Relaxed structures from a DFT study of W on Ga's site in GaP (F-43m)

They can include metastable forms and reference structures, such as a clean host or a free molecule. Learned potentials proposed many of the starting structures, and made any amorphous part.

A periodic cell (Ga127P128W, charge +1, net moment 2 μB), relaxed in HSE06:
256
Lattice="-10.9302 10.9302 10.9302 10.9302 -10.9302 10.9302 10.9302 10.9302 -10.9302" pbc="T T T"
Ga 10.902 8.175 -8.175
Ga 8.175 10.903 -8.175
P 6.829 6.829 -6.829
P 12.299 6.83 -6.83
P 9.562 9.562 -6.819
P 6.83 12.299 -6.83
Ga 5.462 5.462 -5.462
Ga 10.925 5.462 -5.462
Ga 8.19 8.19 -5.455
Ga 5.462 10.925 -5.462
P 6.83 4.098 -4.097
P 12.296 4.1 -4.1
P 4.097 6.83 -4.097
P 9.563 6.83 -4.095
P 6.829 9.563 -4.095
P 4.1 12.296 -4.1
Ga 5.469 2.73 -2.73
Ga 10.929 2.733 -2.733
Ga 16.385 2.74 -2.74
Ga 2.73 5.47 -2.73
Ga 8.196 5.462 -2.729
Ga 13.659 5.468 -2.734
Ga 5.462 8.196 -2.729
Ga 10.928 8.197 -2.729
Ga 2.733 10.929 -2.733
Ga 8.196 10.929 -2.729
Ga 5.467 13.66 -2.734
Ga 2.74 16.385 -2.74
P 1.364 1.365 -1.364
P 6.835 1.366 -1.366
P 12.295 1.367 -1.367
P 17.749 1.368 -1.368
P 4.099 4.1 -1.369
P 9.564 4.099 -1.366
P 15.026 4.101 -1.367
P 1.366 6.835 -1.366
P 6.83 6.83 -1.366
P 12.296 6.831 -1.365
P 4.098 9.565 -1.366
P 9.563 9.563 -1.365
P 1.367 12.295 -1.367
P 6.831 12.296 -1.365
P 4.1 15.026 -1.367
P 1.368 17.75 -1.368
W 0 0 0
Ga 5.477 0 0
Ga 10.93 0 0
Ga 16.383 0 0
Ga 8.201 2.733 0.002
Ga 13.659 2.733 -0.001
Ga 2.755 2.755 0.028
Ga 0 5.477 0
Ga 5.467 5.468 0.005
Ga 10.93 5.465 0
Ga 2.733 8.201 0.002
Ga 8.197 8.197 0.001
Ga 0 10.93 0
Ga 5.465 10.93 0
Ga 2.733 13.659 -0.001
Ga 0 16.383 0
P 1.364 -1.365 1.365
P 6.835 -1.367 1.367
P 12.295 -1.367 1.367
P 17.749 -1.368 1.368
P -1.365 1.365 1.365
P 4.111 1.368 1.368
P 9.565 1.367 1.367
P 15.025 1.366 1.367
P 1.368 4.111 1.368
P 6.834 4.101 1.367
P 12.295 4.099 1.366
P -1.367 6.835 1.367
P 4.1 6.834 1.367
P 9.564 6.831 1.366
P 1.367 9.565 1.367
P 6.831 9.564 1.366
P -1.367 12.295 1.367
P 4.098 12.296 1.366
P 1.366 15.025 1.367
P -1.368 17.75 1.368
Ga 5.469 -2.73 2.731
Ga 10.929 -2.733 2.733
Ga 16.385 -2.74 2.74
Ga 8.201 0.001 2.734
Ga 13.659 -0.002 2.734
Ga 5.475 2.74 2.74
Ga 10.931 2.733 2.733
Ga 16.39 2.73 2.731
Ga -2.731 5.47 2.731
Ga 2.74 5.475 2.74
Ga 8.2 5.468 2.734
Ga 13.664 5.462 2.73
Ga 0.001 8.201 2.734
Ga 5.467 8.201 2.734
Ga 10.931 8.197 2.729
Ga -2.733 10.929 2.733
Ga 2.733 10.931 2.733
Ga 8.196 10.932 2.729
Ga -0.002 13.659 2.734
Ga 5.462 13.664 2.73
Ga -2.74 16.385 2.74
Ga 2.73 16.391 2.731
Ga 2.755 0.027 2.755
Ga 0.027 2.755 2.755
P 6.83 -4.098 4.098
P 12.296 -4.1 4.1
P 4.099 -1.369 4.1
P 9.564 -1.366 4.099
P 15.026 -1.367 4.101
P 1.368 1.368 4.111
P 6.834 1.367 4.101
P 12.295 1.366 4.099
P -1.369 4.1 4.1
P 4.101 4.101 4.101
P 9.564 4.1 4.1
P 15.03 4.098 4.098
P -4.098 6.83 4.098
P 1.367 6.835 4.101
P 6.832 6.832 4.1
P 12.297 6.83 4.096
P -1.366 9.565 4.099
P 4.1 9.564 4.1
P 9.563 9.564 4.095
P -4.1 12.296 4.1
P 1.366 12.296 4.099
P 6.829 12.297 4.096
P -1.367 15.026 4.101
P 4.097 15.03 4.098
Ga 5.462 -5.462 5.462
Ga 10.925 -5.463 5.463
Ga 2.73 -2.73 5.47
Ga 8.196 -2.73 5.463
Ga 13.659 -2.734 5.468
Ga 0 0 5.478
Ga 5.467 0.005 5.468
Ga 10.93 0 5.465
Ga -2.731 2.73 5.47
Ga 2.74 2.74 5.476
Ga 8.2 2.734 5.468
Ga 13.664 2.73 5.463
Ga -5.462 5.462 5.462
Ga 0.005 5.468 5.468
Ga 5.468 5.468 5.468
Ga 10.935 5.462 5.463
Ga -2.73 8.196 5.463
Ga 2.733 8.201 5.468
Ga 8.2 8.2 5.461
Ga -5.463 10.925 5.463
Ga 0 10.93 5.465
Ga 5.462 10.935 5.463
Ga -2.734 13.66 5.468
Ga 2.729 13.664 5.463
P 6.829 -6.829 6.829
P 12.299 -6.831 6.831
P 4.097 -4.098 6.831
P 9.563 -4.096 6.83
P 1.366 -1.366 6.836
P 6.83 -1.366 6.831
P 12.296 -1.366 6.832
P -1.367 1.366 6.836
P 4.1 1.367 6.835
P 9.564 1.365 6.832
P -4.098 4.098 6.831
P 1.367 4.101 6.835
P 6.832 4.1 6.833
P 12.297 4.096 6.83
P -6.829 6.829 6.829
P -1.366 6.83 6.831
P 4.1 6.833 6.833
P 9.561 6.83 6.831
P -4.096 9.563 6.83
P 1.365 9.564 6.832
P 6.83 9.561 6.831
P -6.831 12.299 6.831
P -1.366 12.296 6.832
P 4.095 12.297 6.83
Ga 10.902 -8.175 8.176
Ga 8.19 -5.455 8.19
Ga 5.462 -2.73 8.197
Ga 10.928 -2.729 8.197
Ga 2.733 0.001 8.201
Ga 8.197 0.001 8.197
Ga 0.001 2.733 8.202
Ga 5.467 2.734 8.201
Ga 10.931 2.729 8.197
Ga -2.73 5.462 8.197
Ga 2.733 5.468 8.201
Ga 8.2 5.46 8.2
Ga -5.455 8.19 8.19
Ga 0.001 8.197 8.197
Ga 5.46 8.2 8.2
Ga 10.957 8.175 8.176
Ga -8.176 10.903 8.176
Ga -2.729 10.929 8.197
Ga 2.729 10.932 8.197
Ga 8.175 10.958 8.176
P 9.562 -6.819 9.562
P 6.829 -4.096 9.564
P 4.098 -1.366 9.565
P 9.563 -1.365 9.564
P 1.367 1.367 9.565
P 6.831 1.365 9.565
P -1.366 4.099 9.565
P 4.1 4.1 9.564
P 9.563 4.095 9.564
P -4.096 6.829 9.564
P 1.365 6.831 9.565
P 6.83 6.83 9.562
P -6.82 9.562 9.562
P -1.365 9.563 9.564
P 4.094 9.564 9.564
P 9.565 9.566 9.566
Ga 8.175 -8.175 10.903
Ga 5.462 -5.463 10.925
Ga 2.733 -2.733 10.93
Ga 8.196 -2.729 10.929
Ga 0 0 10.93
Ga 5.465 0 10.93
Ga -2.733 2.733 10.93
Ga 2.733 2.733 10.931
Ga 8.196 2.729 10.932
Ga -5.463 5.462 10.925
Ga 0 5.465 10.93
Ga 5.462 5.462 10.936
Ga -8.176 8.175 10.903
Ga -2.729 8.197 10.929
Ga 2.729 8.197 10.932
Ga 8.175 8.175 10.958
P 6.83 -6.83 12.299
P 4.1 -4.1 12.297
P 1.366 -1.367 12.296
P 6.831 -1.366 12.296
P -1.367 1.367 12.296
P 4.098 1.366 12.296
P -4.1 4.1 12.297
P 1.366 4.099 12.296
P 6.829 4.096 12.297
P -6.831 6.83 12.299
P -1.366 6.831 12.296
P 4.095 6.83 12.297
Ga 5.467 -2.734 13.66
Ga 2.733 -0.002 13.659
Ga -0.002 2.733 13.659
Ga 5.462 2.73 13.664
Ga -2.734 5.468 13.66
Ga 2.729 5.462 13.664
P 4.1 -1.367 15.026
P 1.366 1.366 15.025
P -1.367 4.101 15.026
P 4.097 4.098 15.03
Ga 2.74 -2.74 16.385
Ga 0 0 16.383
Ga -2.74 2.74 16.385
Ga 2.73 2.73 16.391
P 1.368 -1.368 17.75
P -1.368 1.368 17.75

A periodic cell (Ga127P128W, net moment 1 μB), relaxed in HSE06:
256
Lattice="-10.9302 10.9302 10.9302 10.9302 -10.9302 10.9302 10.9302 10.9302 -10.9302" pbc="T T T"
Ga 10.93 8.19 -8.185
Ga 8.19 10.93 -8.185
P 6.831 6.831 -6.83
P 12.298 6.827 -6.821
P 9.562 9.562 -6.825
P 6.827 12.298 -6.821
Ga 5.465 5.465 -5.465
Ga 10.928 5.462 -5.459
Ga 8.196 8.197 -5.462
Ga 5.461 10.929 -5.459
P 6.83 4.098 -4.098
P 12.296 4.097 -4.096
P 4.098 6.83 -4.098
P 9.562 6.83 -4.096
P 6.83 9.562 -4.096
P 4.096 12.297 -4.096
Ga 10.93 2.731 -2.731
Ga 16.394 2.732 -2.734
Ga 8.196 5.463 -2.731
Ga 13.663 5.464 -2.731
Ga 5.463 8.196 -2.731
Ga 10.929 8.197 -2.731
Ga 2.73 10.93 -2.731
Ga 8.197 10.93 -2.731
Ga 5.464 13.663 -2.731
Ga 2.732 16.394 -2.734
P 1.358 1.358 -1.359
P 6.83 1.365 -1.367
P 12.297 1.365 -1.366
P 4.095 4.095 -1.368
P 9.563 4.097 -1.366
P 15.029 4.098 -1.366
P 1.365 6.83 -1.367
P 6.829 6.829 -1.365
P 12.296 6.831 -1.365
P 4.097 9.563 -1.366
P 9.563 9.563 -1.365
P 1.365 12.297 -1.366
P 6.83 12.297 -1.365
P 4.097 15.03 -1.366
W 0 0 0
Ga 5.464 0 0
Ga 10.93 0 0
Ga 16.395 0 0
Ga 2.738 2.739 0.016
Ga 8.196 2.731 0
Ga 13.663 2.731 0.001
Ga 0 5.465 0
Ga 5.463 5.463 0.001
Ga 10.93 5.464 0
Ga 2.731 8.197 0
Ga 8.196 8.196 0
Ga 0 10.93 0
Ga 5.464 10.93 0
Ga 2.731 13.664 0.001
Ga 0 16.396 0
P 1.358 -1.358 1.359
P 6.83 -1.365 1.367
P 12.297 -1.365 1.366
P 17.759 -1.364 1.371
P -1.358 1.358 1.359
P 4.101 1.364 1.371
P 9.563 1.365 1.366
P 15.03 1.365 1.367
P 1.364 4.101 1.371
P 6.831 4.098 1.366
P 12.297 4.097 1.366
P -1.366 6.83 1.367
P 4.097 6.831 1.366
P 9.564 6.831 1.366
P 1.365 9.563 1.366
P 6.83 9.564 1.366
P -1.366 12.297 1.366
P 4.097 12.297 1.366
P 1.365 15.03 1.367
P -1.364 17.759 1.371
Ga 5.464 -2.73 2.735
Ga 10.93 -2.731 2.731
Ga 16.394 -2.732 2.734
Ga 2.74 0 2.745
Ga 8.197 0 2.734
Ga 13.663 -0.001 2.734
Ga 0 2.74 2.745
Ga 5.466 2.732 2.734
Ga 10.93 2.731 2.731
Ga 16.396 2.73 2.735
Ga -2.73 5.464 2.734
Ga 2.732 5.466 2.734
Ga 8.197 5.464 2.731
Ga 13.664 5.463 2.731
Ga 0 8.197 2.733
Ga 5.464 8.197 2.731
Ga 10.93 8.197 2.731
Ga -2.731 10.93 2.731
Ga 2.73 10.93 2.731
Ga 8.197 10.931 2.731
Ga -0.001 13.663 2.733
Ga 5.463 13.664 2.731
Ga -2.733 16.394 2.734
Ga 2.729 16.396 2.734
P 6.83 -4.098 4.098
P 12.296 -4.097 4.096
P 4.103 -1.368 4.109
P 9.564 -1.366 4.099
P 15.028 -1.367 4.101
P 1.368 1.368 4.106
P 6.832 1.366 4.101
P 12.296 1.366 4.099
P -1.368 4.103 4.109
P 4.098 4.099 4.1
P 9.563 4.097 4.096
P 15.03 4.098 4.099
P -4.099 6.83 4.098
P 1.366 6.832 4.101
P 6.83 6.83 4.096
P 12.298 6.83 4.096
P -1.366 9.564 4.099
P 4.096 9.564 4.096
P 9.564 9.564 4.096
P -4.097 12.297 4.096
P 1.365 12.297 4.099
P 6.83 12.298 4.096
P -1.367 15.029 4.101
P 4.098 15.03 4.098
Ga 5.465 -5.465 5.465
Ga 2.733 -2.733 5.472
Ga 8.197 -2.732 5.464
Ga 13.662 -2.733 5.466
Ga 0 0 5.468
Ga 5.468 0.002 5.471
Ga 10.93 0 5.465
Ga -2.734 2.733 5.472
Ga 2.733 2.733 5.468
Ga 8.198 2.733 5.466
Ga 13.663 2.732 5.464
Ga -5.465 5.465 5.465
Ga 0.001 5.468 5.471
Ga 5.465 5.465 5.465
Ga 10.931 5.462 5.459
Ga -2.732 8.197 5.464
Ga 2.733 8.198 5.466
Ga 8.197 8.197 5.458
Ga 0 10.93 5.465
Ga 5.461 10.932 5.459
Ga -2.733 13.662 5.466
Ga 2.731 13.663 5.464
P 6.831 -6.832 6.831
P 4.1 -4.1 6.834
P 9.563 -4.098 6.829
P 1.366 -1.366 6.835
P 6.833 -1.367 6.834
P 12.296 -1.366 6.832
P -1.366 1.366 6.835
P 4.1 1.368 6.835
P 9.564 1.366 6.832
P -4.101 4.1 6.834
P 1.367 4.1 6.835
P 6.832 4.1 6.832
P 12.296 4.098 6.829
P -6.832 6.831 6.831
P -1.367 6.834 6.834
P 4.1 6.832 6.832
P 9.562 6.827 6.821
P -4.099 9.564 6.829
P 1.366 9.564 6.832
P 6.827 9.562 6.821
P -1.367 12.296 6.832
P 4.098 12.297 6.829
Ga 8.197 -5.464 8.196
Ga 13.66 -5.466 8.196
Ga 5.466 -2.733 8.2
Ga 10.929 -2.733 8.197
Ga 2.733 0 8.199
Ga 8.199 0 8.199
Ga 0 2.733 8.199
Ga 5.467 2.734 8.199
Ga 10.93 2.733 8.197
Ga -2.733 5.466 8.2
Ga 2.733 5.467 8.199
Ga 8.2 5.466 8.196
Ga -5.465 8.198 8.196
Ga 0 8.199 8.199
Ga 5.466 8.201 8.196
Ga 10.93 8.19 8.185
Ga -2.733 10.93 8.197
Ga 2.733 10.931 8.197
Ga 8.19 10.93 8.185
Ga -5.466 13.66 8.196
P 9.566 -6.829 9.56
P 6.832 -4.1 9.564
P 4.099 -1.366 9.565
P 9.565 -1.367 9.565
P 1.367 1.367 9.565
P 6.832 1.367 9.565
P -1.367 4.1 9.565
P 4.101 4.101 9.565
P 9.565 4.1 9.563
P -4.1 6.833 9.564
P 1.366 6.833 9.565
P 6.834 6.835 9.562
P 12.294 6.829 9.56
P -6.829 9.566 9.56
P -1.367 9.565 9.565
P 4.099 9.565 9.563
P 9.572 9.572 9.571
P 6.828 12.294 9.56
Ga 8.191 -8.192 10.914
Ga 5.467 -5.467 10.929
Ga 2.733 -2.734 10.93
Ga 8.198 -2.734 10.931
Ga 0 0 10.93
Ga 5.466 0 10.93
Ga -2.734 2.734 10.93
Ga 2.733 2.734 10.931
Ga 8.198 2.733 10.93
Ga -5.468 5.467 10.929
Ga 0 5.466 10.93
Ga 5.467 5.467 10.931
Ga -8.192 8.192 10.914
Ga -2.734 8.199 10.931
Ga 2.733 8.199 10.93
Ga 8.191 8.192 10.947
P 6.834 -6.835 12.298
P 4.101 -4.101 12.296
P 1.367 -1.367 12.296
P 6.832 -1.367 12.296
P -1.367 1.367 12.296
P 4.099 1.366 12.296
P -4.101 4.101 12.296
P 1.366 4.1 12.296
P 6.832 4.099 12.296
P -6.835 6.835 12.298
P -1.367 6.833 12.296
P 4.099 6.833 12.296
Ga 5.467 -2.734 13.661
Ga 2.733 -0.001 13.661
Ga -0.001 2.733 13.661
Ga 5.466 2.733 13.661
Ga -2.734 5.467 13.661
Ga 2.732 5.466 13.661
P 4.1 -1.368 15.026
P 1.366 1.366 15.026
P -1.368 4.1 15.026
P 4.1 4.1 15.026
Ga 2.733 -2.734 16.392
Ga 0 0 16.393
Ga 5.468 -0.002 16.389
Ga -2.734 2.733 16.393
Ga 2.733 2.733 16.389
Ga -0.002 5.468 16.389
P 1.368 -1.368 17.755
P -1.368 1.368 17.755
P 4.103 1.368 17.751
P 1.367 4.103 17.751
Ga 2.74 0 19.115
Ga -0.001 2.74 19.115

A periodic cell (Ga127P128W, charge -1), relaxed in HSE06:
256
Lattice="-10.9302 10.9302 10.9302 10.9302 -10.9302 10.9302 10.9302 10.9302 -10.9302" pbc="T T T"
Ga 10.943 8.2 -8.2
Ga 8.2 10.944 -8.2
P 6.833 6.833 -6.833
P 12.297 6.825 -6.825
P 9.563 9.563 -6.834
P 6.825 12.297 -6.825
Ga 5.468 5.468 -5.468
Ga 10.932 5.463 -5.463
Ga 8.203 8.203 -5.471
Ga 5.462 10.933 -5.463
P 6.833 4.1 -4.1
P 12.296 4.096 -4.095
P 4.1 6.833 -4.1
P 9.564 6.831 -4.099
P 6.831 9.564 -4.099
P 4.095 12.297 -4.095
Ga 5.464 2.735 -2.734
Ga 10.931 2.73 -2.73
Ga 16.401 2.727 -2.727
Ga 2.734 5.464 -2.734
Ga 8.199 5.466 -2.734
Ga 13.664 5.464 -2.731
Ga 5.466 8.199 -2.734
Ga 10.931 8.198 -2.736
Ga 2.73 10.931 -2.73
Ga 8.198 10.931 -2.736
Ga 5.464 13.664 -2.731
Ga 2.727 16.401 -2.727
P 6.828 1.366 -1.366
P 12.298 1.365 -1.365
P 17.764 1.367 -1.367
P 4.105 4.105 -1.367
P 9.563 4.098 -1.366
P 15.03 4.099 -1.366
P 1.366 6.829 -1.366
P 6.834 6.835 -1.366
P 12.296 6.832 -1.367
P 4.098 9.564 -1.366
P 9.565 9.565 -1.368
P 1.365 12.298 -1.365
P 6.832 12.296 -1.367
P 4.099 15.03 -1.366
P 1.367 17.764 -1.367
P 1.347 1.347 -1.347
W 0 0 0
Ga 5.455 0 0
Ga 10.93 0 0
Ga 16.405 0 0
Ga 2.73 2.73 -0.013
Ga 8.194 2.732 -0.001
Ga 13.666 2.732 0.001
Ga 0 5.455 0
Ga 5.467 5.468 -0.002
Ga 10.93 5.465 0
Ga 2.732 8.194 -0.001
Ga 8.2 8.2 -0.001
Ga 0 10.93 0
Ga 5.465 10.93 0
Ga 2.732 13.666 0.001
Ga 0 16.406 0
P 1.347 -1.348 1.347
P -1.348 1.348 1.348
P 6.828 -1.366 1.366
P 12.298 -1.365 1.365
P 17.764 -1.367 1.367
P 4.096 1.367 1.367
P 9.562 1.365 1.365
P 15.032 1.366 1.366
P 1.367 4.097 1.367
P 6.83 4.099 1.367
P 12.297 4.098 1.366
P -1.366 6.829 1.366
P 4.099 6.831 1.367
P 9.564 6.832 1.367
P 1.365 9.562 1.365
P 6.832 9.564 1.367
P -1.365 12.298 1.365
P 4.098 12.297 1.366
P 1.366 15.032 1.366
P -1.367 17.764 1.367
Ga 5.464 -2.735 2.735
Ga 10.931 -2.73 2.73
Ga 16.401 -2.727 2.727
Ga 2.729 -0.013 2.73
Ga 8.194 -0.001 2.732
Ga 13.666 0.001 2.732
Ga -0.014 2.73 2.73
Ga 5.459 2.727 2.727
Ga 10.929 2.73 2.73
Ga 16.396 2.734 2.735
Ga -2.735 5.464 2.735
Ga 2.727 5.459 2.727
Ga 8.196 5.464 2.731
Ga 13.661 5.466 2.734
Ga -0.001 8.194 2.732
Ga 5.464 8.196 2.731
Ga 10.929 8.198 2.736
Ga -2.731 10.931 2.73
Ga 2.73 10.93 2.73
Ga 8.198 10.929 2.736
Ga 0.001 13.666 2.732
Ga 5.466 13.661 2.734
Ga -2.728 16.401 2.727
Ga 2.734 16.396 2.735
P 6.833 -4.1 4.1
P 12.296 -4.096 4.096
P 4.105 -1.367 4.105
P 9.563 -1.366 4.098
P 15.03 -1.366 4.099
P 1.367 1.367 4.097
P 6.83 1.366 4.099
P 12.297 1.366 4.098
P -1.367 4.105 4.106
P 4.097 4.097 4.097
P 9.564 4.096 4.096
P 15.027 4.1 4.1
P -4.1 6.833 4.1
P 1.366 6.831 4.099
P 6.83 6.83 4.097
P 12.296 6.831 4.1
P -1.366 9.564 4.098
P 4.095 9.564 4.096
P 9.564 9.564 4.102
P -4.096 12.297 4.096
P 1.366 12.297 4.098
P 6.831 12.297 4.1
P -1.367 15.03 4.099
P 4.1 15.028 4.1
Ga 5.468 -5.468 5.468
Ga 10.932 -5.463 5.463
Ga 2.734 -2.735 5.464
Ga 8.199 -2.734 5.467
Ga 13.664 -2.731 5.464
Ga 0 0 5.455
Ga 5.467 -0.002 5.468
Ga 10.93 0 5.465
Ga -2.735 2.734 5.464
Ga 2.727 2.727 5.459
Ga 8.196 2.731 5.464
Ga 13.661 2.734 5.467
Ga -5.468 5.468 5.468
Ga -0.003 5.468 5.468
Ga 5.462 5.462 5.462
Ga 10.928 5.463 5.463
Ga -2.734 8.199 5.467
Ga 2.731 8.196 5.464
Ga 8.195 8.196 5.466
Ga -5.463 10.933 5.463
Ga 0 10.93 5.465
Ga 5.462 10.928 5.463
Ga -2.731 13.664 5.464
Ga 2.734 13.661 5.467
P 6.833 -6.833 6.833
P 12.297 -6.825 6.825
P 4.1 -4.1 6.833
P 9.564 -4.1 6.831
P 1.366 -1.366 6.829
P 6.834 -1.366 6.835
P 12.296 -1.367 6.832
P -1.366 1.366 6.829
P 4.099 1.366 6.831
P 9.564 1.367 6.832
P -4.1 4.1 6.833
P 1.366 4.099 6.831
P 6.83 4.097 6.83
P 12.296 4.1 6.831
P -6.833 6.833 6.833
P -1.367 6.835 6.835
P 4.097 6.83 6.83
P 9.563 6.825 6.825
P -4.1 9.564 6.832
P 1.366 9.564 6.832
P 6.825 9.563 6.825
P -6.825 12.297 6.825
P -1.367 12.296 6.832
P 4.099 12.297 6.832
Ga 10.943 -8.2 8.2
Ga 8.203 -5.471 8.203
Ga 5.466 -2.734 8.199
Ga 10.931 -2.736 8.198
Ga 2.732 -0.001 8.194
Ga 8.2 -0.001 8.2
Ga -0.001 2.732 8.194
Ga 5.464 2.731 8.196
Ga 10.929 2.736 8.198
Ga -2.734 5.466 8.199
Ga 2.731 5.464 8.196
Ga 8.195 5.466 8.196
Ga -5.472 8.203 8.203
Ga -0.001 8.2 8.2
Ga 5.466 8.196 8.196
Ga 10.917 8.201 8.201
Ga -8.201 10.944 8.201
Ga -2.736 10.931 8.198
Ga 2.736 10.929 8.198
Ga 8.2 10.917 8.201
P 9.563 -6.834 9.563
P 6.831 -4.1 9.564
P 4.098 -1.366 9.564
P 9.565 -1.368 9.565
P 1.365 1.365 9.563
P 6.832 1.367 9.565
P -1.366 4.098 9.564
P 4.095 4.096 9.564
P 9.564 4.102 9.564
P -4.1 6.831 9.564
P 1.366 6.832 9.565
P 6.825 6.825 9.563
P -6.834 9.563 9.563
P -1.368 9.565 9.565
P 4.101 9.564 9.564
P 9.583 9.583 9.583
Ga 8.2 -8.2 10.944
Ga 5.462 -5.463 10.933
Ga 2.73 -2.73 10.931
Ga 8.198 -2.736 10.932
Ga 0 0 10.93
Ga 5.465 0 10.93
Ga -2.731 2.73 10.931
Ga 2.73 2.73 10.93
Ga 8.198 2.736 10.929
Ga -5.463 5.463 10.933
Ga 0 5.465 10.93
Ga 5.462 5.463 10.928
Ga -8.201 8.2 10.944
Ga -2.736 8.198 10.931
Ga 2.736 8.198 10.929
Ga 8.2 8.2 10.917
P 6.825 -6.825 12.297
P 4.095 -4.096 12.297
P 1.365 -1.365 12.298
P 6.832 -1.367 12.296
P -1.365 1.365 12.298
P 4.098 1.366 12.297
P -4.096 4.096 12.297
P 1.366 4.098 12.297
P 6.831 4.1 12.297
P -6.825 6.825 12.297
P -1.367 6.832 12.296
P 4.099 6.831 12.297
Ga 5.464 -2.731 13.664
Ga 2.732 0.001 13.666
Ga 0.001 2.732 13.666
Ga 5.466 2.734 13.662
Ga -2.731 5.464 13.664
Ga 2.734 5.466 13.661
P 4.099 -1.366 15.03
P 1.366 1.366 15.032
P -1.367 4.099 15.03
P 4.1 4.1 15.028
Ga 2.727 -2.727 16.402
Ga 0 0 16.406
Ga -2.728 2.727 16.402
Ga 2.734 2.735 16.397
P 1.367 -1.367 17.764
P -1.367 1.367 17.764
